Relaxed structures from a DFT study of the aqueous equilibrium [Ru(NH2OH)2(H2O)4]³⁺ ⇌ [Ru(NH2OH)2(OH)(H2O)3]²⁺ + H⁺; ligand, in any protonation state: hydroxylamine

They can include metastable forms and fragments. Learned potentials proposed many of the starting structures.

A dissolved species (14 H, 2 N, 6 O and 1 Ru atoms, charge +3, doublet), relaxed in B3LYP-D4 in a continuum of water:
23
pbc="F F F"
Ru -0.117 -0.332 -0.202
N -0.835 1.601 -0.049
O -1.707 1.715 1.059
H -0.057 2.263 0.078
H -1.358 1.873 -0.894
N 1.771 0.291 0.333
O 1.81 1.577 0.907
H 2.158 -0.382 1.012
H 2.383 0.276 -0.497
O 0.527 -2.356 -0.357
O -0.51 -0.597 1.769
O 0.32 -0.076 -2.171
O -1.995 -1.024 -0.736
H -2.777 -0.676 -0.271
H -0.875 -1.454 2.055
H 0.768 -0.799 -2.649
H 1.25 -2.519 -0.989
H -1.846 2.666 1.227
H 2.75 1.807 1.037
H 0.676 0.769 -2.502
H -2.097 -1.991 -0.793
H -1.056 0.122 2.15
H 0.816 -2.754 0.482

A dissolved species (14 H, 2 N, 6 O and 1 Ru atoms, charge +3, doublet), relaxed in B3LYP-D4 in a continuum of water:
23
pbc="F F F"
Ru -0.157 -0.112 0.333
N -0.768 0.318 -1.596
O -0.533 -0.791 -2.443
H -1.773 0.538 -1.63
H -0.246 1.126 -1.962
N 1.353 1.283 0.205
O 1.629 1.705 -1.111
H 2.213 0.878 0.606
H 1.105 2.106 0.775
O -1.423 1.272 1.115
O -1.644 -1.544 0.509
O 1.145 -1.467 -0.418
O 0.466 -0.529 2.327
H -0.652 -0.485 -3.363
H 2.313 2.398 -1.055
H -1.606 2.11 0.653
H -1.362 1.46 2.07
H -1.865 -2.086 -0.269
H -1.598 -2.143 1.275
H 1.3 -2.286 0.086
H 0.982 -1.695 -1.356
H 1.3 -1.028 2.396
H -0.182 -1.028 2.855

A dissolved species (14 H, 2 N, 6 O and 1 Ru atoms, charge +3, doublet), relaxed in B3LYP-D4 in a continuum of water:
23
pbc="F F F"
Ru -0.338 -0.108 0.03
N 0.543 -0.286 -1.822
O 1.784 0.368 -1.942
H -0.106 0.093 -2.529
H 0.676 -1.287 -2.031
N 1.019 1.352 0.591
O 1.832 0.882 1.649
H 0.543 2.208 0.911
H 1.623 1.598 -0.205
O -1.289 0.011 1.863
O -1.726 -1.61 -0.574
O 0.96 -1.498 0.715
O -1.619 1.261 -0.752
H 1.66 -1.129 1.292
H -1.417 -2.522 -0.433
H -1.531 2.213 -0.567
H -0.769 0.172 2.67
H -1.932 -0.691 2.067
H 2.578 1.503 1.745
H -2.569 1.044 -0.783
H -2.593 -1.555 -0.134
H 2.06 0.295 -2.876
H 0.61 -2.313 1.118

A dissolved species (14 H, 2 N, 6 O and 1 Ru atoms, charge +3, doublet), relaxed in B3LYP-D4 in a continuum of water:
23
pbc="F F F"
Ru 0.156 -0.28 -0.141
N -0.21 1.749 -0.31
O 0.762 2.478 0.414
H -0.179 2.06 -1.292
H -1.142 1.974 0.066
N -1.674 -0.584 0.756
O -2.542 0.522 0.672
H -2.131 -1.396 0.316
H -1.521 -0.815 1.75
O 1.996 -0.059 -1.055
O 0.952 0.049 1.688
O -0.726 -0.671 -1.927
O 0.517 -2.374 0.036
H 0.473 3.41 0.436
H -3.335 0.313 1.201
H 2.654 -0.763 -0.91
H 2.464 0.794 -1.004
H 1.23 0.971 1.86
H 1.643 -0.558 2.01
H -0.903 0.027 -2.582
H -0.455 -1.476 -2.406
H 0.724 -2.669 0.941
H 1.246 -2.702 -0.519

A dissolved species (14 H, 2 N, 6 O and 1 Ru atoms, charge +3, doublet), relaxed in B3LYP-D4 in a continuum of water:
23
pbc="F F F"
Ru 0.156 0.035 0.217
N 0.592 -1.948 -0.16
O 1.503 -2.052 -1.237
H -0.268 -2.457 -0.41
H 1.007 -2.416 0.658
N -2.574 0.575 -0.456
O -1.706 -0.445 -0.048
H -2.347 1.472 0.011
H -2.516 0.712 -1.479
O -0.376 2.071 0.574
O 0.355 0.459 -1.781
O 2.163 0.488 0.538
O 0.016 -0.33 2.244
H 2.848 -0.184 0.374
H -0.534 0.303 2.741
H 0.041 2.721 -0.018
H 0.624 1.364 -2.02
H 1.583 -2.998 -1.464
H -3.538 0.298 -0.213
H 2.489 1.325 0.161
H -0.21 2.387 1.48
H 0.935 -0.162 -2.262
H -0.244 -1.218 2.547

A dissolved species (14 H, 2 N, 6 O and 1 Ru atoms, charge +3, doublet), relaxed in B3LYP-D4 in a continuum of water:
23
pbc="F F F"
Ru -0.261 -0.149 -0.426
N 1.768 1.654 0.531
O 1.416 0.814 -0.535
H 1.197 2.515 0.521
H 1.63 1.167 1.442
N 0.38 -1.184 1.243
O 0.743 -0.318 2.3
H -0.361 -1.815 1.58
H 1.198 -1.764 1.004
O -2.002 -1.283 -0.397
O -1.102 1.346 0.766
O 0.554 -1.56 -1.739
O -1 0.842 -2.126
H -1.799 1.865 0.326
H -0.879 1.808 -2.141
H -2.392 -1.543 -1.25
H 1.528 -1.57 -1.763
H 2.761 1.909 0.423
H -1.471 1.07 1.623
H -2.729 -0.981 0.176
H 0.285 -2.48 -1.566
H -0.654 0.509 -2.973
H 1.191 -0.855 2.982

A dissolved species (14 H, 2 N, 6 O and 1 Ru atoms, charge +3, doublet), relaxed in B3LYP-D4 in a continuum of water:
23
pbc="F F F"
Ru 0.118 0.059 0.257
N 0.715 -1.888 -0.061
O 1.553 -1.989 -1.194
H -0.112 -2.483 -0.211
H 1.222 -2.256 0.756
N -2.511 0.319 -0.801
O -1.709 -0.522 -0.023
H -2.551 1.271 -0.394
H -2.15 0.387 -1.768
O -0.58 2.027 0.587
O 0.296 0.545 -1.748
O 2.061 0.654 0.668
O -0.082 -0.5 2.27
H 2.5 1.266 0.052
H 0.498 -0.006 2.878
H -0.202 2.72 0.017
H 0.543 1.465 -1.952
H 1.714 -2.939 -1.354
H -3.464 -0.076 -0.827
H 2.728 0.014 0.971
H -0.504 2.35 1.502
H 0.906 -0.034 -2.242
H -0.986 -0.384 2.615

A dissolved species (14 H, 2 N, 6 O and 1 Ru atoms, charge +3, doublet), relaxed in B3LYP-D4 in a continuum of water:
23
pbc="F F F"
Ru -0.203 -0.253 -0.376
N 0.332 -0.258 2.486
O -0.402 0.368 1.478
H 0.089 -1.259 2.573
H 1.35 -0.178 2.321
N 1.286 2.193 -0.451
O 1.419 0.811 -0.605
H 0.546 2.576 -1.063
H 2.185 2.637 -0.695
O 1.065 -1.892 -0.034
O -1.429 1.384 -0.854
O -1.874 -1.5 -0.178
O -0.167 -0.839 -2.388
H 0.114 0.206 3.381
H 1.054 2.433 0.529
H 0.708 -2.604 0.526
H 1.949 -1.684 0.318
H -2.004 1.24 -1.626
H -2.016 1.677 -0.134
H -2.646 -1.123 0.278
H -1.722 -2.381 0.208
H -0.205 -0.13 -3.054
H 0.569 -1.423 -2.643

A dissolved species (14 H, 2 N, 6 O and 1 Ru atoms, charge +3, doublet), relaxed in B3LYP-D4 in a continuum of water:
23
pbc="F F F"
Ru -0.035 0.017 -0.237
N -0.269 1.687 2.091
O -0.84 0.59 1.435
H 0.437 1.367 2.776
H 0.191 2.331 1.42
N -1.114 -1.728 -0.003
O -0.25 -2.845 -0.088
H -1.845 -1.832 -0.721
H -1.575 -1.742 0.918
O 1.532 -0.838 0.767
O 0.758 -0.647 -2.047
O 1.068 1.843 -0.395
O -1.544 0.888 -1.335
H -1.013 2.194 2.595
H -0.768 -3.636 0.154
H 1.558 -1.812 0.712
H 2.423 -0.503 0.56
H 0.748 -1.6 -2.245
H 1.645 -0.318 -2.275
H 0.878 2.378 -1.187
H 2.036 1.746 -0.364
H -2.463 0.597 -1.195
H -1.555 1.862 -1.336

A dissolved species (14 H, 2 N, 6 O and 1 Ru atoms, charge +3, doublet), relaxed in B3LYP-D4 in a continuum of water:
23
pbc="F F F"
Ru -0.309 0.346 0.257
N 0.001 -1.387 -2.038
O -0.936 -0.75 -1.212
H -0.454 -2.204 -2.472
H 0.836 -1.703 -1.497
N 0.929 -1.133 1.015
O 1.877 -1.559 0.056
H 1.439 -0.783 1.839
H 0.382 -1.953 1.315
O 0.231 1.572 1.848
O -1.533 1.932 -0.434
O 1.242 1.076 -0.909
O -1.884 -0.324 1.438
H 0.311 -0.745 -2.786
H 2.363 -2.318 0.432
H -0.373 2.304 2.066
H 1.136 1.93 1.858
H -2.492 1.771 -0.405
H -1.342 2.219 -1.345
H 2.152 0.861 -0.637
H 1.216 2.036 -1.071
H -2.047 -1.284 1.426
H -2.744 0.095 1.253

A dissolved species (14 H, 2 N, 6 O and 1 Ru atoms, charge +3, doublet), relaxed in B3LYP-D4 in a continuum of water:
23
pbc="F F F"
Ru -0.257 0.027 0.46
N 1.748 -1.472 -0.963
O 0.67 -1.587 -0.073
H 1.514 -0.831 -1.75
H 2.586 -1.114 -0.476
N -0.812 0.416 -1.489
O 0.319 0.602 -2.317
H -1.368 -0.364 -1.869
H -1.395 1.264 -1.534
O 0.258 -0.278 2.476
O 1.475 1.167 0.23
O -1.939 -1.161 0.834
O -1.379 1.673 1.053
H 1.48 1.81 -0.502
H -0.282 -0.944 2.938
H -1.922 -2.03 0.393
H -1.833 1.628 1.914
H 0.006 0.67 -3.24
H -2.792 -0.758 0.589
H 1.744 1.656 1.029
H 1.187 -0.514 2.646
H 1.956 -2.411 -1.337
H -0.964 2.551 0.987

A dissolved species (14 H, 2 N, 6 O and 1 Ru atoms, charge +3, doublet), relaxed in B3LYP-D4 in a continuum of water:
23
pbc="F F F"
Ru 0.1 -0.013 -0.36
N -1.849 1.789 0.775
O -1.691 0.51 0.235
H -1.309 2.497 0.248
H -2.849 2.038 0.745
N 0.744 -1.457 2.065
O 0.761 -0.188 1.475
H 0.051 -2.079 1.612
H 1.675 -1.9 1.995
O 1.938 -0.674 -1.118
O -0.468 0.273 -2.358
O -0.623 -1.989 -0.374
O 0.778 1.975 -0.288
H -1.534 1.812 1.76
H 0.503 -1.357 3.063
H 2.73 -0.23 -0.77
H 2.111 -1.631 -1.076
H -1.133 -0.348 -2.705
H -0.77 1.166 -2.599
H -0.181 -2.583 -1.007
H -1.578 -2.07 -0.548
H 1.482 2.141 0.366
H 1.113 2.318 -1.135

A dissolved species with 12 outer waters (38 H, 2 N, 18 O and 1 Ru atoms, charge +3, doublet), relaxed in B3LYP-D4 in a continuum of water:
59
pbc="F F F"
Ru -1.078 0.128 0.127
N 1.555 0.928 1.225
O 0.763 0.805 0.075
H 1.782 1.939 1.338
H 1.045 0.552 2.057
N -1.004 -0.94 1.904
O -0.104 -0.492 2.912
H -1.939 -0.932 2.341
H -0.78 -1.925 1.712
O -3.057 -0.499 0.02
O -1.756 1.837 1.029
O -0.49 -1.565 -0.87
O -1.277 1.207 -1.734
H -1.379 2.649 0.591
H -0.914 2.112 -1.607
H -3.567 -0.034 -0.706
H -0.228 -1.342 -1.805
H 2.424 0.373 1.07
H -1.721 1.913 2.021
H -3.53 -0.367 0.879
H 0.293 -2.037 -0.438
H -0.75 0.744 -2.441
H 0.515 -1.278 3.095
O -0.207 -1.244 -5.806
H 0.432 -1.903 -6.12
H -0.143 -0.519 -6.448
O -0.563 3.62 -0.531
H -0.905 4.506 -0.722
H 0.325 3.748 -0.119
O 2.431 0.583 -2.081
H 1.792 0.823 -1.368
H 2.795 1.422 -2.402
O 1.553 -2.678 0.348
H 1.808 -3.554 -0.033
H 2.319 -2.072 0.196
O -3.795 -0.14 2.591
H -4.456 -0.547 3.17
H -3.355 0.56 3.116
O 2.132 -5.155 -0.659
H 2.233 -5.18 -1.624
H 2.955 -5.541 -0.319
O 3.507 -0.781 0.063
H 3.394 -0.343 -0.811
H 4.457 -0.943 0.171
O -4.011 0.823 -2.055
H -4.565 1.593 -1.856
H -3.098 1.175 -2.145
O 1.419 -2.586 3.072
H 2.303 -2.394 3.422
H 1.54 -2.711 2.095
O 0.161 -0.463 -3.215
H 0.069 -0.736 -4.16
H 1.081 -0.146 -3.072
O 1.846 3.716 0.824
H 1.866 4.365 1.546
H 2.633 3.914 0.29
O -1.857 1.634 3.672
H -1.782 2.355 4.316
H -1.118 1.022 3.855

A dissolved species with 12 outer waters (38 H, 2 N, 18 O and 1 Ru atoms, charge +3, doublet), relaxed in B3LYP-D4 in a continuum of water:
59
pbc="F F F"
Ru -0.659 -0.271 -0.138
N 0.925 -0.999 2.265
O -0.063 -0.15 1.741
H 0.533 -1.932 2.513
H 1.723 -1.12 1.602
N 1.142 2.007 0.009
O 0.881 0.83 -0.702
H 0.776 2.828 -0.52
H 2.183 2.056 0.1
O 0.524 -1.93 -0.726
O -1.81 1.403 0.411
O -2.235 -1.526 0.349
O -1.438 -0.201 -2.071
H 1.284 -0.549 3.14
H 0.722 1.962 0.95
H 0.179 -2.758 -0.301
H 1.472 -1.811 -0.453
H -2.165 1.857 -0.395
H -2.578 1.107 0.965
H -2.817 -1.159 1.062
H -1.944 -2.453 0.548
H -1.719 0.713 -2.325
H -0.847 -0.595 -2.768
O 3.819 1.263 -0.161
H 4.036 1.38 -1.125
H 4.598 1.569 0.327
O -0.001 -3.614 3.138
H -0.683 -3.639 3.828
H 0.714 -4.182 3.466
O 4.171 1.572 -2.832
H 4.594 0.809 -3.255
H 3.227 1.537 -3.118
O -6.273 0.304 1.211
H -6.819 -0.431 1.533
H -6.714 1.1 1.55
O 1.811 0.272 4.618
H 1.212 0.991 4.878
H 2.677 0.701 4.523
O 0.272 -1.659 -3.502
H 1.052 -1.234 -3.89
H 0.554 -1.934 -2.603
O 2.938 -1.3 0.27
H 3.32 -0.402 0.095
H 3.687 -1.902 0.391
O 1.455 1.585 -3.271
H 1.009 1.111 -3.988
H 1.185 1.132 -2.436
O -0.869 -3.816 0.583
H -0.565 -3.906 1.52
H -1.127 -4.701 0.283
O -3.657 0.109 1.907
H -4.625 0.186 1.707
H -3.573 0.171 2.871
O -2.218 2.38 -2.062
H -1.446 2.994 -2.144
H -2.973 2.813 -2.486
O 0.152 3.69 -2.069
H 0.335 4.611 -2.307
H 0.657 3.129 -2.703

A dissolved species (13 H, 2 N, 6 O and 1 Ru atoms, charge +2, doublet), relaxed in B3LYP-D4 in a continuum of water:
22
pbc="F F F"
Ru 0.186 -0.191 0.134
N 0.057 -1.013 -1.771
O -1.097 -1.81 -1.976
H 0.872 -1.606 -1.974
H 0.031 -0.292 -2.503
N -1.339 1.142 -0.254
O -1.469 2.11 0.77
H -2.234 0.641 -0.344
H -1.172 1.639 -1.14
O 0.298 0.549 2.133
O 1.84 -1.461 0.526
O -1.071 -1.563 0.643
O 1.536 1.288 -0.529
H 2.029 -1.589 1.472
H -1.673 -1.289 1.356
H 2.362 0.999 -0.952
H -0.257 1.347 2.22
H -1.412 -1.981 -1.052
H -2.266 2.639 0.579
H 1.818 -2.354 0.138
H 1.19 0.805 2.425
H 1.769 1.992 0.101

A dissolved species (13 H, 2 N, 6 O and 1 Ru atoms, charge +2, doublet), relaxed in B3LYP-D4 in a continuum of water:
22
pbc="F F F"
Ru -0.395 -0.094 0.181
N 1.27 0.971 -1.912
O -0.031 0.51 -1.592
H 1.187 1.976 -2.102
H 1.519 0.522 -2.8
N 1.349 0.621 1.043
O 2.533 0.392 0.307
H 1.293 1.63 1.243
H 1.505 0.161 1.948
O -1.42 1.635 0.672
O -0.996 -0.85 2.088
O 0.557 -1.899 -0.148
O -2.252 -0.83 -0.646
H 2.238 0.622 -0.649
H -2.251 1.766 0.183
H -0.934 2.477 0.623
H -1.782 -1.421 2.091
H -0.329 -1.302 2.632
H 0.165 -2.454 -0.845
H 1.512 -1.846 -0.335
H -2.485 -1.732 -0.364
H -2.255 -0.855 -1.618

A dissolved species (13 H, 2 N, 6 O and 1 Ru atoms, charge +2, doublet), relaxed in B3LYP-D4 in a continuum of water:
22
pbc="F F F"
Ru 0.134 -0.188 0.184
N 0.004 -1.162 -1.639
O -1.286 -1.659 -1.935
H 0.661 -1.954 -1.683
H 0.242 -0.531 -2.415
N -1.466 1.03 -0.286
O -1.397 2.262 0.414
H -2.342 0.558 -0.02
H -1.525 1.247 -1.29
O 0.293 0.787 2.036
O 1.752 -1.503 0.681
O -1.162 -1.47 0.819
O 1.497 1.175 -0.677
H 2.636 -1.147 0.485
H -0.734 -2.283 1.138
H 2.438 1.079 -0.451
H -0.116 1.672 2.035
H -1.647 -1.886 -1.047
H -2.24 2.73 0.266
H 1.779 -1.759 1.619
H 1.185 0.876 2.415
H 1.294 2.126 -0.649

A dissolved species (13 H, 2 N, 6 O and 1 Ru atoms, charge +2, doublet), relaxed in B3LYP-D4 in a continuum of water:
22
pbc="F F F"
Ru -0.01 -0.092 0.26
N -1.68 1.096 -0.079
O -1.373 2.395 -0.545
H -2.291 0.681 -0.794
H -2.244 1.197 0.776
N 0.647 0.23 -1.672
O 1.712 -0.646 -2.01
H -0.094 0.103 -2.374
H 0.991 1.196 -1.756
O 1.624 -1.356 0.63
O -0.713 -0.408 2.262
O 0.908 1.545 0.708
O -1.147 -1.771 -0.329
H -0.491 2.572 -0.144
H 2.087 -0.337 -2.855
H 2.315 -1.296 -0.054
H 2.059 -1.277 1.497
H -0.535 0.318 2.885
H -0.351 -1.205 2.686
H 0.861 1.75 1.657
H -1.395 -2.411 0.36
H -0.879 -2.284 -1.11

A dissolved species with 12 outer waters (37 H, 2 N, 18 O and 1 Ru atoms, charge +2, doublet), relaxed in B3LYP-D4 in a continuum of water:
58
pbc="F F F"
Ru -0.034 -0.263 -0.823
N -0.124 -0.827 -2.829
O -1.275 -1.597 -3.137
H 0.697 -1.383 -3.118
H -0.203 0.023 -3.411
N -1.756 0.83 -1.107
O -1.965 1.89 -0.178
H -2.582 0.219 -1.062
H -1.756 1.266 -2.048
O 0.022 0.37 1.17
O 1.76 -1.456 -0.563
O -1.166 -1.832 -0.48
O 1.164 1.35 -1.37
H 2.54 -0.852 -0.539
H -0.643 -2.597 -0.187
H 2.08 1.28 -0.993
H -0.399 1.244 1.256
H -1.517 -1.983 -2.26
H -2.74 1.61 0.409
H 1.799 -1.936 0.312
H 0.929 0.386 1.626
H 0.818 2.263 -1.169
O -1.226 1.648 -3.831
H -1.9 1.654 -4.525
H -0.846 2.562 -3.817
O -0.166 -3.441 3.068
H -0.64 -4.098 2.536
H -0.743 -2.632 3.057
O -3.419 -1.606 0.908
H -4.033 -2.335 0.735
H -2.625 -1.746 0.319
O -1.616 -1.145 2.982
H -1.039 -0.605 2.404
H -2.371 -1.371 2.396
O -0.106 4.132 -3.551
H -0.086 4.127 -2.567
H -0.691 4.868 -3.789
O 3.444 0.662 -0.178
H 4.38 0.887 -0.287
H 3.258 0.616 0.792
O 2.044 -2.535 1.856
H 2.751 -3.192 1.947
H 1.24 -2.923 2.302
O 2.777 1.063 4.801
H 3.002 2.007 4.839
H 1.987 0.98 5.359
O 2.364 0.163 2.254
H 2.505 0.488 3.177
H 2.371 -0.823 2.285
O -3.991 1.02 1.211
H -3.874 0.039 1.127
H -3.897 1.208 2.158
O 0.002 3.694 -0.83
H 0.366 4.27 -0.14
H -0.8 3.275 -0.45
O 2.128 -2.774 -2.99
H 1.72 -3.653 -3.006
H 2.08 -2.49 -2.051
